Relaxed surfaces of PdPtSi2 (P21/m)

Miller indices refer to the conventional cell with roughly a = 5.6 Å, b = 3.5 Å, c = 6.0 Å, beta = 89.8°. A slab's termination, or an adsorbate's site, needn't be the most stable one. Unless it was free, the lattice is the bulk crystal's, which may come from another functional.

A (011) slab (6 Pd, 6 Pt and 12 Si atoms), relaxed in RPBE:
24
Lattice="5.6611 0 0 -0.0181 7.0771 0 0 0 22.5081" pbc="T T F"
Si 3.808 0.735 7.285
Si 4.646 4.29 7.28
Pd 0.005 2.131 8.14
Pt 2.846 5.721 8.188
Pt 2.901 2.838 8.32
Pd 5.614 6.378 8.421
Si 1.029 4.248 9
Si 1.831 0.745 9.078
Si 4.571 2.635 10.255
Si 3.863 6.183 10.311
Pd 5.633 0.569 11.207
Pt 2.837 4.118 11.184
Pt 2.806 1.138 11.324
Pd 0.01 4.687 11.301
Si 1.762 6.15 12.198
Si 1.072 2.621 12.253
Si 3.812 4.511 13.43
Si 4.614 1.008 13.508
Pd 0.011 5.955 14.087
Pt 2.742 2.418 14.188
Pt 2.779 6.612 14.32
Pd 5.638 3.125 14.368
Si 0.997 0.966 15.228
Si 1.835 4.521 15.223

A (011) slab with H added as an adsorbate (1 H, 12 Pd, 12 Pt and 24 Si atoms), relaxed in RPBE with the first 24 atoms held:
49
Lattice="5.643 7.0771 0 -5.6792 7.0771 0 0 0 22.5081" pbc="T T F"
Si -1.015 4.29 6.03
Si -1.872 7.812 6.035
Si 3.789 7.812 6.035
Si -1.033 11.367 6.03
Pd 0.005 2.131 6.89
Pt -2.815 5.721 6.938
Pt 2.846 5.721 6.938
Pd -0.013 9.208 6.89
Pt -2.778 9.915 7.07
Pt 2.883 9.915 7.07
Pd -0.047 6.378 7.171
Pd -0.065 13.455 7.171
Si 1.029 4.248 7.75
Si 1.011 11.325 7.75
Si -3.848 7.823 7.828
Si 1.813 7.823 7.828
Si -1.09 2.635 9.005
Si -1.108 9.712 9.005
Si -1.798 6.183 9.061
Si 3.863 6.183 9.061
Pt -2.824 4.118 9.934
Pt 2.837 4.118 9.934
Pd -0.028 0.569 9.957
Pd -0.046 7.646 9.957
Pd 0.015 4.69 10.04
Pt -2.86 8.218 10.086
Pt 2.782 8.215 10.067
Pd -0.012 11.757 10.056
Si -3.909 6.147 10.946
Si 1.072 2.629 10.974
Si 1.759 6.154 10.951
Si 1.059 9.695 11.01
Si -1.894 4.499 12.189
Si -1.122 8.076 12.247
Si -1.906 11.567 12.198
Si 4.588 8.062 12.292
Pd -0.03 5.955 12.807
Pd -0.034 12.999 12.838
Pt -2.982 9.493 12.987
Pt 2.71 9.475 12.962
Pd -0.043 3.129 13.074
Pt -2.92 6.587 13.092
Pt 2.757 6.6 13.086
Pd -0.071 10.176 13.112
Si -4.727 8.017 13.939
Si 1.796 4.514 13.967
Si 0.941 8.026 13.963
Si 1.784 11.582 13.973
H 0.594 0.949 15.396

A (011) slab with S added as an adsorbate (12 Pd, 12 Pt, 1 S and 24 Si atoms), relaxed in RPBE with the first 24 atoms held:
49
Lattice="5.643 7.0771 0 -5.6792 7.0771 0 0 0 22.5081" pbc="T T F"
Si -1.015 4.29 6.03
Si -1.872 7.812 6.035
Si 3.789 7.812 6.035
Si -1.033 11.367 6.03
Pd 0.005 2.131 6.89
Pt -2.815 5.721 6.938
Pt 2.846 5.721 6.938
Pd -0.013 9.208 6.89
Pt -2.778 9.915 7.07
Pt 2.883 9.915 7.07
Pd -0.047 6.378 7.171
Pd -0.065 13.455 7.171
Si 1.029 4.248 7.75
Si 1.011 11.325 7.75
Si -3.848 7.823 7.828
Si 1.813 7.823 7.828
Si -1.09 2.635 9.005
Si -1.108 9.712 9.005
Si -1.798 6.183 9.061
Si 3.863 6.183 9.061
Pt -2.824 4.118 9.934
Pt 2.837 4.118 9.934
Pd -0.028 0.569 9.957
Pd -0.046 7.646 9.957
Pd 0.018 4.687 10.032
Pt -2.88 8.229 10.048
Pt 2.795 8.215 10.07
Pd -0.01 11.759 10.052
Si 1.766 6.147 10.945
Si -3.89 6.157 10.93
Si 1.067 2.628 10.996
Si 1.062 9.69 11.003
Si -1.852 4.496 12.184
Si -1.854 11.591 12.181
Si -1.057 8.074 12.263
Si 4.589 8.087 12.263
Pd 0.019 5.938 12.814
Pd 0.011 13.036 12.844
Pt -2.928 9.496 12.912
Pt 2.718 9.496 12.943
Pt -2.877 6.59 13.042
Pd -0.015 3.126 13.115
Pt 2.788 6.6 13.069
Pd -0.04 10.194 13.114
Si -4.685 8.038 13.899
Si 0.976 8.037 13.928
Si 1.842 4.518 13.97
Si 1.796 11.583 14.057
S -3.496 4.75 16.022

A (011) slab with S added as an adsorbate (12 Pd, 12 Pt, 1 S and 24 Si atoms), relaxed in RPBE with the first 24 atoms held:
49
Lattice="5.643 7.0771 0 -5.6792 7.0771 0 0 0 22.5081" pbc="T T F"
Si -1.015 4.29 6.03
Si -1.872 7.812 6.035
Si 3.789 7.812 6.035
Si -1.033 11.367 6.03
Pd 0.005 2.131 6.89
Pt -2.815 5.721 6.938
Pt 2.846 5.721 6.938
Pd -0.013 9.208 6.89
Pt -2.778 9.915 7.07
Pt 2.883 9.915 7.07
Pd -0.047 6.378 7.171
Pd -0.065 13.455 7.171
Si 1.029 4.248 7.75
Si 1.011 11.325 7.75
Si -3.848 7.823 7.828
Si 1.813 7.823 7.828
Si -1.09 2.635 9.005
Si -1.108 9.712 9.005
Si -1.798 6.183 9.061
Si 3.863 6.183 9.061
Pt -2.824 4.118 9.934
Pt 2.837 4.118 9.934
Pd -0.028 0.569 9.957
Pd -0.046 7.646 9.957
Pd -0.001 11.771 10.03
Pd 0.007 4.687 10.059
Pt -2.875 8.217 10.052
Pt 2.79 8.214 10.081
Si -3.896 6.158 10.941
Si 1.075 2.613 11.003
Si 1.755 6.148 10.958
Si 1.042 9.703 10.998
Si -1.828 4.525 12.18
Si 4.581 8.084 12.247
Si -1.866 11.58 12.189
Si -1.052 8.076 12.252
Pd -0.017 13.034 12.825
Pd 0.021 5.972 12.892
Pt -2.941 9.482 12.914
Pt 2.716 9.516 12.923
Pd -0.032 3.118 13.109
Pt -2.883 6.621 13.065
Pt 2.778 6.599 13.086
Pd -0.043 10.179 13.118
Si 1.84 4.5 13.938
Si 1.817 11.602 13.889
Si -4.685 8.05 13.973
Si 1.04 8.047 14.067
S 0.365 8.401 15.928

A (011) slab with S added as an adsorbate (12 Pd, 12 Pt, 1 S and 24 Si atoms), relaxed in RPBE with the first 24 atoms held:
49
Lattice="5.643 7.0771 0 -5.6792 7.0771 0 0 0 22.5081" pbc="T T F"
Si -1.015 4.29 6.03
Si -1.872 7.812 6.035
Si 3.789 7.812 6.035
Si -1.033 11.367 6.03
Pd 0.005 2.131 6.89
Pt -2.815 5.721 6.938
Pt 2.846 5.721 6.938
Pd -0.013 9.208 6.89
Pt -2.778 9.915 7.07
Pt 2.883 9.915 7.07
Pd -0.047 6.378 7.171
Pd -0.065 13.455 7.171
Si 1.029 4.248 7.75
Si 1.011 11.325 7.75
Si -3.848 7.823 7.828
Si 1.813 7.823 7.828
Si -1.09 2.635 9.005
Si -1.108 9.712 9.005
Si -1.798 6.183 9.061
Si 3.863 6.183 9.061
Pt -2.824 4.118 9.934
Pt 2.837 4.118 9.934
Pd -0.028 0.569 9.957
Pd -0.046 7.646 9.957
Pd 0.027 4.724 10.021
Pt -2.865 8.187 10.042
Pt 2.783 8.218 10.056
Pd -0.015 11.783 10.067
Si 1.032 2.621 10.867
Si -3.924 6.156 10.991
Si 1.797 6.17 10.997
Si 1.049 9.701 11.007
Si -1.912 4.538 12.171
Si -1.024 8.054 12.246
Si -1.773 11.666 12.202
Si 4.548 8.013 12.29
Pt -2.89 9.537 12.661
Pd 0.026 5.924 12.837
Pd -0.102 3.105 12.939
Pt 2.703 9.471 12.929
Pt -2.902 6.61 13.116
Pd -0.026 10.223 13.131
Pt 2.762 6.537 13.221
Pd -0.022 13.116 13.16
Si 1.788 4.297 13.938
Si 0.957 8.034 13.98
Si -4.512 8.309 13.994
Si 1.842 11.578 14.015
S 0.99 2.878 15.555

A (111) slab (8 Pd, 8 Pt and 16 Si atoms), relaxed in RPBE:
32
Lattice="6.7034 0 0 1.9072 6.8153 0 0 0 24.8067" pbc="T T F"
Pd 2.087 5.725 7.55
Si 6.437 6.282 7.896
Si 2.15 3.465 8.216
Si 6.363 2.832 8.335
Pt 4.667 4.603 8.357
Pt 3.804 1.741 8.498
Si 1.968 0.151 8.684
Pd 6.222 0.685 9.6
Pd 7.116 4.743 9.961
Si 4.666 5.109 10.68
Si 4.339 1.501 10.947
Pt 2.844 3.448 10.884
Si 7.092 2.529 11.045
Pt 1.912 0.596 11.218
Si 2.001 5.773 11.484
Pd 6.2 6.188 12.303
Pd 5.254 3.384 12.504
Si 2.749 3.799 13.323
Pt 0.932 2.16 13.589
Si 2.455 0.228 13.762
Si 5.207 1.256 13.86
Pt 1.906 6.124 13.923
Si 6.787 4.462 14.127
Pd 4.338 4.829 14.846
Pd 3.325 2.071 15.206
Si 0.875 2.605 16.123
Pt 5.742 1.015 16.309
Pt 6.787 4.968 16.45
Si 5.091 6.739 16.472
Si 2.601 6.107 16.591
Si 5.016 3.29 16.911
Pd 2.663 3.847 17.256

A (111) slab with H added as an adsorbate (1 H, 8 Pd, 8 Pt and 16 Si atoms), relaxed in RPBE with the first 16 atoms held:
33
Lattice="6.7034 0 0 1.9072 6.8153 0 0 0 24.8067" pbc="T T F"
Pd 2.087 5.725 6.3
Si 6.437 6.282 6.646
Si 2.15 3.465 6.966
Si 6.363 2.832 7.085
Pt 4.667 4.603 7.107
Pt 3.804 1.741 7.248
Si 1.968 0.151 7.434
Pd 6.222 0.685 8.35
Pd 7.116 4.743 8.711
Si 4.666 5.109 9.43
Pt 2.844 3.448 9.634
Si 4.339 1.501 9.697
Si 7.092 2.529 9.795
Pt 1.912 0.596 9.968
Si 2.001 5.773 10.234
Pd 6.2 6.188 11.053
Pd 5.256 3.388 11.248
Si 2.746 3.781 12.079
Pt 0.913 2.144 12.375
Si 2.448 0.218 12.52
Si 5.197 1.244 12.586
Pt 1.898 6.112 12.677
Si 6.79 4.454 12.866
Pd 4.326 4.827 13.625
Pd 3.331 2.069 13.961
Si 0.891 2.582 14.897
Pt 5.748 0.991 15.048
Pt 6.782 4.976 15.186
Si 5.094 6.742 15.23
Si 2.588 6.065 15.344
Si 5.024 3.268 15.554
Pd 2.608 3.821 16.065
H 4.368 3.566 16.966

A (111) slab with H added as an adsorbate (1 H, 8 Pd, 8 Pt and 16 Si atoms), relaxed in RPBE with the first 16 atoms held:
33
Lattice="6.7034 0 0 1.9072 6.8153 0 0 0 24.8067" pbc="T T F"
Pd 2.087 5.725 6.3
Si 6.437 6.282 6.646
Si 2.15 3.465 6.966
Si 6.363 2.832 7.085
Pt 4.667 4.603 7.107
Pt 3.804 1.741 7.248
Si 1.968 0.151 7.434
Pd 6.222 0.685 8.35
Pd 7.116 4.743 8.711
Si 4.666 5.109 9.43
Pt 2.844 3.448 9.634
Si 4.339 1.501 9.697
Si 7.092 2.529 9.795
Pt 1.912 0.596 9.968
Si 2.001 5.773 10.234
Pd 6.2 6.188 11.053
Pd 5.23 3.42 11.301
Si 2.774 3.797 12.1
Pt 0.938 2.139 12.312
Si 2.468 0.22 12.522
Si 5.222 1.247 12.558
Pt 1.913 6.104 12.638
Si 6.798 4.44 12.876
Pd 4.293 4.931 13.785
Pd 3.367 2.058 13.94
Si 0.913 2.496 14.851
Pt 5.768 0.915 15.025
Pt 6.823 4.848 15.212
Si 2.429 5.873 15.285
Si 5.336 6.778 15.288
Si 5.057 3.172 15.698
Pd 2.684 3.694 16.048
H 2.687 0.155 16.581

A (111) slab with S added as an adsorbate (8 Pd, 8 Pt, 1 S and 16 Si atoms), relaxed in RPBE with the first 16 atoms held:
33
Lattice="6.7034 0 0 1.9072 6.8153 0 0 0 24.8067" pbc="T T F"
Pd 2.087 5.725 6.3
Si 6.437 6.282 6.646
Si 2.15 3.465 6.966
Si 6.363 2.832 7.085
Pt 4.667 4.603 7.107
Pt 3.804 1.741 7.248
Si 1.968 0.151 7.434
Pd 6.222 0.685 8.35
Pd 7.116 4.743 8.711
Si 4.666 5.109 9.43
Pt 2.844 3.448 9.634
Si 4.339 1.501 9.697
Si 7.092 2.529 9.795
Pt 1.912 0.596 9.968
Si 2.001 5.773 10.234
Pd 6.2 6.188 11.053
Pd 5.232 3.417 11.301
Si 2.773 3.795 12.082
Pt 0.94 2.144 12.315
Si 2.458 0.208 12.505
Si 5.204 1.251 12.555
Pt 1.933 6.112 12.641
Si 6.8 4.447 12.879
Pd 4.291 4.89 13.749
Pd 3.307 2.052 13.962
Si 0.858 2.501 14.837
Pt 5.682 0.915 15.006
Pt 6.81 4.843 15.24
Si 5.273 6.717 15.247
Si 2.413 5.926 15.363
Si 5.017 3.154 15.667
Pd 2.644 3.697 16.082
S 3.853 6.578 16.924

A (111) slab with S added as an adsorbate (8 Pd, 8 Pt, 1 S and 16 Si atoms), relaxed in RPBE with the first 16 atoms held:
33
Lattice="6.7034 0 0 1.9072 6.8153 0 0 0 24.8067" pbc="T T F"
Pd 2.087 5.725 6.3
Si 6.437 6.282 6.646
Si 2.15 3.465 6.966
Si 6.363 2.832 7.085
Pt 4.667 4.603 7.107
Pt 3.804 1.741 7.248
Si 1.968 0.151 7.434
Pd 6.222 0.685 8.35
Pd 7.116 4.743 8.711
Si 4.666 5.109 9.43
Pt 2.844 3.448 9.634
Si 4.339 1.501 9.697
Si 7.092 2.529 9.795
Pt 1.912 0.596 9.968
Si 2.001 5.773 10.234
Pd 6.2 6.188 11.053
Pd 5.256 3.383 11.264
Si 2.762 3.793 12.084
Pt 0.936 2.157 12.371
Si 2.471 0.225 12.53
Si 5.205 1.245 12.603
Pt 1.937 6.123 12.645
Si 6.804 4.471 12.857
Pd 4.336 4.826 13.648
Pd 3.325 2.102 13.999
Si 0.879 2.59 14.883
Pt 5.754 0.981 15.027
Pt 6.774 4.961 15.168
Si 5.086 6.746 15.181
Si 2.584 6.062 15.37
Si 5.04 3.223 15.66
Pd 2.498 3.854 16.178
S 4.419 3.629 17.613
